Relaxed structures: GaAs0.5625Sb0.4375/In0.9375Al0.0625As on InP(001)

Each layer is strained to the substrate's lattice, and an alloy is one quasirandom cell.

A superlattice of the two layers (AlAs39Ga24In23Sb9), relaxed in r2SCAN:
96
Lattice="8.3226 0 0 0 8.3226 0 0 0 36.1996" pbc="T T T"
Ga 0.081 0.031 0.727
Ga 4.07 0.001 0.761
Ga 0.002 4.129 0.807
Ga 4.159 4.158 0.842
As 2.06 0.017 2.18
Sb 6.254 0.009 2.222
As 2.065 4.145 2.186
As 6.26 4.136 2.228
Ga 2.013 6.238 3.517
Ga 2.073 2.087 3.584
Ga 6.245 2.16 3.722
Ga 6.34 6.141 3.66
As 0.049 2.097 5.028
As 4.106 2.101 5.032
As 0.067 6.224 5.027
Sb 4.124 6.227 5.075
Ga 0.088 0.006 6.393
Ga 0.106 4.156 6.416
Ga 4.06 0.121 6.499
Ga 4.046 4.045 6.53
As 2.041 0.035 7.917
Sb 6.269 0.042 7.932
As 2.04 4.125 7.927
Sb 6.271 4.124 7.938
Ga 2.072 6.229 9.25
Ga 1.986 2.094 9.36
Ga 6.237 6.247 9.442
Ga 6.367 2.08 9.559
As 0.073 2.1 10.927
Sb 4.12 2.091 10.926
Sb 0.053 6.233 10.916
Sb 4.098 6.226 10.923
Ga 0.117 0.11 12.357
Ga 0.037 4.062 12.431
Ga 4.032 0 12.47
Ga 4.139 4.154 12.536
Sb 6.273 0.021 13.84
As 6.283 4.118 13.844
As 2.036 0.033 13.896
As 2.05 4.131 13.888
Ga 1.974 6.236 15.217
Ga 2.076 2.091 15.322
Ga 6.367 6.137 15.26
Ga 6.242 2.161 15.363
As 0.009 2.102 16.701
As 4.149 2.107 16.703
As 0.021 6.218 16.707
Sb 4.157 6.224 16.67
In 0 0.009 18.282
In 0.029 4.151 18.327
In 4.164 0.083 18.36
In 4.133 4.088 18.406
As 2.06 0.029 19.912
As 6.265 0.02 19.901
As 6.264 4.145 19.908
As 2.058 4.132 19.972
In 6.266 2.082 21.508
In 6.242 6.245 21.464
In 2.08 6.258 21.484
In 2.059 2.064 21.567
As 4.189 2.078 23.099
As 8.296 2.078 23.141
As 4.169 6.247 23.052
As 8.315 6.247 23.055
In 4.188 4.183 24.658
In 8.296 4.194 24.673
In 4.191 8.303 24.663
In 8.293 8.292 24.678
As 2.084 4.164 26.202
As 2.084 8.32 26.202
As 6.238 4.267 26.302
As 6.238 8.217 26.302
In 2.081 2.081 27.772
In 6.24 2.078 27.766
In 2.081 6.243 27.778
Al 6.24 6.245 27.772
As 4.266 6.248 29.239
As 8.217 6.247 29.243
As 4.163 2.076 29.343
As 8.319 2.075 29.341
In 4.193 4.193 30.863
In 8.287 4.187 30.869
In 4.178 8.291 30.883
In 8.304 8.296 30.888
As 2.082 4.192 32.396
As 6.236 4.173 32.487
As 2.083 8.293 32.452
As 6.238 8.31 32.49
In 2.098 2.11 33.971
In 6.226 2.08 34.048
In 2.075 6.211 34.04
In 6.242 6.242 34.083
As 0.026 2.101 35.578
As 4.135 2.099 35.633
As 0.015 6.222 35.654
As 4.141 6.22 35.652
